Relaxed structures: Cmcm CaAg(111) on Fm-3m Au(111)

3 cells of CaAg(111) on 15 of Au(111), with [11-2] along [2-31]; the film is strained by +3.3% and −1.4% in the plane and −0.2% along its normal. The learned potential PET-MAD placed the film on the substrate, for up to three pairs of terminations. DFT then relaxed up to 6 Å on each side of the interface, with the rest of the substrate held and the rest of the film rigid, and the same atoms of each slab alone.

The interface (24 Ag, 75 Au and 24 Ca atoms), relaxed in r2SCAN+rVV10:
123
Lattice="-1.4537 7.5535 0 -14.5368 0 0 0 0 34.56" pbc="T T F"
Au -14.535 1.676 6.656
Au -11.628 1.676 6.656
Au -8.721 1.676 6.656
Au -5.813 1.676 6.656
Au -2.906 1.676 6.656
Au -13.082 4.194 6.656
Au -10.174 4.194 6.656
Au -7.267 4.194 6.656
Au -4.36 4.194 6.656
Au -1.452 4.194 6.656
Au -14.535 6.712 6.656
Au -11.628 6.712 6.656
Au -8.721 6.712 6.656
Au -5.813 6.712 6.656
Au -2.906 6.712 6.656
Au -13.083 2.514 9.084
Au -10.176 2.514 9.084
Au -7.268 2.514 9.084
Au -4.361 2.514 9.084
Au -1.454 2.514 9.084
Au -14.537 5.032 9.084
Au -11.629 5.032 9.084
Au -8.722 5.032 9.084
Au -5.814 5.032 9.084
Au -2.907 5.032 9.084
Au -13.083 7.55 9.084
Au -10.176 7.55 9.084
Au -7.268 7.55 9.084
Au -4.361 7.55 9.084
Au -1.454 7.55 9.084
Au -13.083 0.839 11.455
Au -10.176 0.839 11.455
Au -7.268 0.839 11.455
Au -4.361 0.839 11.455
Au -1.454 0.839 11.455
Au -14.537 3.357 11.455
Au -11.629 3.357 11.455
Au -8.722 3.357 11.455
Au -5.815 3.357 11.455
Au -2.907 3.357 11.455
Au -13.083 5.875 11.455
Au -10.176 5.875 11.455
Au -7.268 5.875 11.455
Au -4.361 5.875 11.455
Au -1.454 5.875 11.455
Au -11.59 1.623 13.84
Au -14.527 1.663 13.826
Au -8.705 1.687 13.809
Au -5.826 1.729 13.79
Au -2.884 1.7 13.799
Au -13.11 4.118 13.812
Au -10.153 4.181 13.809
Au -4.399 4.221 13.832
Au -1.47 4.182 13.833
Au -7.275 4.288 13.813
Au -14.483 6.67 13.785
Au -11.653 6.663 13.834
Au -8.741 6.715 13.845
Au -2.964 6.697 13.772
Au -5.848 6.777 13.856
Au -1.454 7.399 16.034
Au -4.282 2.542 16.216
Au -7.183 2.814 16.171
Au -11.673 4.786 16.15
Au -2.968 5.006 16.235
Au -10.3 7.492 16.162
Au -5.966 0.244 16.258
Au -2.864 0.158 16.259
Au -12.969 2.211 16.28
Au -10.009 2.531 16.259
Au -14.596 4.993 16.269
Au -1.377 2.538 16.42
Au -5.857 5.319 16.376
Au -8.716 5.179 16.536
Au -13.056 7.34 16.631
Ag -7.933 1.275 18.355
Ag -13.244 3.886 18.421
Ag -4.131 6.152 18.5
Ca -14.651 0.917 18.608
Ca -5.547 3.328 18.633
Ca -10.832 5.962 18.628
Ca -11.016 1.846 18.928
Ca -1.725 4.369 18.911
Ag -3.119 1.414 18.956
Ca -7.1 6.799 18.952
Ag -8.542 3.913 19.147
Ag -13.849 6.469 19.276
Ag -1.276 2.166 21.179
Ag -6.579 4.667 21.221
Ag -11.912 7.205 21.252
Ca -7.923 1.683 21.388
Ca -13.248 4.202 21.428
Ca -4.027 6.772 21.401
Ca -4.131 2.738 22.007
Ca -9.468 5.235 22.029
Ca -13.364 0.219 22.052
Ag -10.863 2.268 22.243
Ag -1.652 4.786 22.227
Ag -6.98 7.293 22.238
Ag -3.474 0.505 24.121
Ag -8.804 3.023 24.121
Ag -14.134 5.541 24.121
Ca -10.195 0.057 24.332
Ca -0.989 2.575 24.332
Ca -6.319 5.092 24.332
Ca -6.447 1.089 24.948
Ca -11.777 3.606 24.948
Ca -2.57 6.124 24.948
Ag -13.158 0.633 25.16
Ag -3.951 3.151 25.16
Ag -9.282 5.669 25.16
Ag -11.103 1.325 27.055
Ag -1.897 3.843 27.055
Ag -7.227 6.361 27.055
Ca -3.284 0.858 27.223
Ca -8.614 3.376 27.223
Ca -13.944 5.894 27.223
Ca -14.093 1.899 27.807
Ca -4.886 4.417 27.807
Ca -10.216 6.934 27.807
Ag -6.266 1.463 27.926
Ag -11.596 3.981 27.926
Ag -2.39 6.498 27.926

The strained slab of Cmcm CaAg(111) alone (24 Ag and 24 Ca atoms), relaxed in r2SCAN+rVV10:
48
Lattice="-1.4537 7.5535 0 -14.5368 0 0 0 0 23.04" pbc="T T F"
Ag -8.085 1.345 6.774
Ag -13.415 3.863 6.775
Ag -4.209 6.379 6.777
Ca -0.258 0.899 6.869
Ca -5.588 3.416 6.868
Ca -10.919 5.936 6.868
Ca -11.06 1.959 7.492
Ca -1.853 4.475 7.493
Ca -7.183 6.993 7.49
Ag -3.244 1.466 7.698
Ag -8.573 3.985 7.696
Ag -13.905 6.503 7.697
Ag -1.193 2.186 9.523
Ag -6.523 4.703 9.522
Ag -11.854 7.221 9.523
Ca -7.883 1.702 9.746
Ca -13.213 4.222 9.747
Ca -4.006 6.739 9.748
Ca -13.365 0.227 10.384
Ca -4.16 2.743 10.383
Ca -9.489 5.261 10.383
Ag -10.823 2.279 10.576
Ag -1.617 4.797 10.577
Ag -6.947 7.315 10.575
Ag -3.468 0.483 12.46
Ag -8.798 3.001 12.46
Ag -14.128 5.519 12.46
Ca -10.19 0.034 12.672
Ca -0.983 2.552 12.672
Ca -6.313 5.07 12.672
Ca -6.441 1.066 13.287
Ca -11.771 3.584 13.287
Ca -2.564 6.102 13.287
Ag -13.152 0.611 13.5
Ag -3.946 3.128 13.5
Ag -9.276 5.646 13.5
Ag -11.098 1.303 15.394
Ag -1.891 3.82 15.394
Ag -7.221 6.338 15.394
Ca -3.278 0.835 15.562
Ca -8.608 3.353 15.562
Ca -13.938 5.871 15.562
Ca -14.087 1.876 16.146
Ca -4.88 4.394 16.146
Ca -10.21 6.912 16.146
Ag -6.26 1.44 16.265
Ag -11.59 3.958 16.265
Ag -2.384 6.476 16.265
